Relaxed surfaces of O3CsPa (Pm-3m)

Miller indices refer to the conventional cell with roughly a = 4.4 Å. A slab's termination, or an adsorbate's site, needn't be the most stable one. Unless it was free, the lattice is the bulk crystal's, which may come from another functional.

A (310) slab (16 Cs, 48 O and 16 Pa atoms), relaxed in r2SCAN:
80
Lattice="8.8596 0 0 0 14.0083 0 0 0 27.5866" pbc="T T F"
O 2.215 0.168 8.031
O 2.215 7.618 8.513
Cs 0.102 5.452 8.709
Cs 4.328 5.452 8.709
O 4.635 12.516 8.696
O 8.654 12.516 8.696
Pa 6.645 12.392 8.949
Pa 2.215 12.493 8.855
O 6.645 10.409 9.472
O 2.215 10.619 9.509
O 6.645 3.562 9.761
O 2.215 3.691 9.799
Cs 0.081 1.558 9.926
Cs 4.348 1.558 9.926
O 4.582 8.342 10.282
O 8.708 8.342 10.282
Pa 2.215 8.356 10.281
Pa 6.645 8.386 10.454
O 6.645 6.323 10.763
O 6.645 13.275 10.816
O 2.215 13.262 10.887
O 2.215 6.346 11.076
Pa 6.645 4.184 11.641
Pa 2.215 4.223 11.718
O 4.434 4.207 11.665
O 8.855 4.207 11.665
Cs 0.016 11.167 11.708
Cs 4.414 11.167 11.708
O 2.215 1.962 12.326
O 2.215 9.116 12.332
O 6.645 1.944 12.374
O 6.645 9.133 12.486
Pa 2.215 13.991 12.991
O 4.441 13.967 13.017
O 8.848 13.967 13.017
Pa 6.645 0.001 13.069
Cs 0.013 6.988 13.142
Cs 4.417 6.988 13.142
O 6.645 4.924 13.712
O 2.215 11.872 13.802
O 6.645 11.942 13.785
O 2.215 4.882 13.874
Cs 4.443 2.818 14.445
Cs 8.847 2.818 14.445
Pa 2.215 9.805 14.518
O 0.011 9.847 14.57
O 4.419 9.847 14.57
Pa 6.645 9.823 14.596
O 2.215 0.673 15.101
O 2.215 7.862 15.213
O 6.645 0.69 15.255
O 6.645 7.844 15.261
O 0.004 5.599 15.922
Pa 2.215 5.621 15.946
O 4.425 5.599 15.922
Pa 6.645 5.583 15.868
Cs 4.446 12.647 15.879
Cs 8.844 12.647 15.879
O 6.645 3.46 16.511
O 6.645 10.552 16.7
O 2.215 3.483 16.823
O 2.215 10.539 16.771
Pa 2.215 1.42 17.133
Pa 6.645 1.45 17.306
O 0.152 1.464 17.305
O 4.278 1.464 17.305
Cs 4.511 8.248 17.661
Cs 8.778 8.248 17.661
O 6.645 6.115 17.788
O 2.215 6.243 17.825
O 6.645 13.195 18.077
O 2.215 13.405 18.114
Pa 2.215 11.422 18.638
Pa 6.645 11.321 18.731
Cs 4.532 4.354 18.878
Cs 8.758 4.354 18.878
O 0.206 11.298 18.891
O 4.224 11.298 18.891
O 6.645 2.188 19.074
O 6.645 9.638 19.555

A (110) slab (5 Cs, 15 O and 5 Pa atoms), relaxed in r2SCAN:
25
Lattice="4.4298 0 0 0 6.2647 0 0 0 32.0417" pbc="T T F"
O 2.215 1.367 8.453
Cs 0 3.087 9.27
O 0 6.151 9.73
Pa 2.215 0.058 9.847
O 2.215 4.688 11.236
O 2.215 1.634 11.387
Cs 0 0.03 12.892
O 0 3.169 12.868
Pa 2.215 3.171 12.884
O 2.215 4.745 14.436
O 2.215 1.594 14.463
O 0 0.035 16.021
Pa 2.215 0.044 16.021
Cs 0 3.172 16.021
O 2.215 1.594 17.579
O 2.215 4.745 17.606
Cs 0 0.03 19.149
O 0 3.169 19.174
Pa 2.215 3.171 19.158
O 2.215 1.634 20.655
O 2.215 4.688 20.806
Pa 2.215 0.058 22.195
O 0 6.151 22.312
Cs 0 3.087 22.772
O 2.215 1.367 23.588

A (100) slab (8 Cs, 24 O and 8 Pa atoms), relaxed in r2SCAN:
40
Lattice="6.2647 0 0 0 6.2647 0 0 0 34.0992" pbc="T T F"
Cs 0 0 8.022
O 3.132 0 8.4
Pa 3.132 0 10.311
O 1.456 1.613 10.305
O 4.809 1.613 10.305
O 1.456 4.652 10.305
O 4.809 4.652 10.305
Pa 0 3.132 10.515
O 3.132 0 12.523
Cs 0 0 12.591
Cs 3.132 3.132 12.553
O 0 3.132 12.725
Pa 3.132 0 14.792
O 1.582 1.554 14.823
O 4.683 1.554 14.823
O 1.582 4.71 14.823
O 4.683 4.71 14.823
Pa 0 3.132 14.876
Cs 0 0 17.05
O 3.132 0 17.047
Cs 3.132 3.132 17.049
O 0 3.132 17.052
Pa 3.132 0 19.223
O 1.55 1.578 19.276
O 4.714 1.578 19.276
Pa 0 3.132 19.308
O 1.55 4.687 19.276
O 4.714 4.687 19.276
O 3.132 0 21.374
Cs 0 0 21.546
Cs 3.132 3.132 21.508
O 0 3.132 21.577
Pa 3.132 0 23.584
O 1.676 1.52 23.794
O 4.588 1.52 23.794
Pa 0 3.132 23.788
O 1.676 4.745 23.794
O 4.588 4.745 23.794
O 0 3.132 25.699
Cs 3.132 3.132 26.078
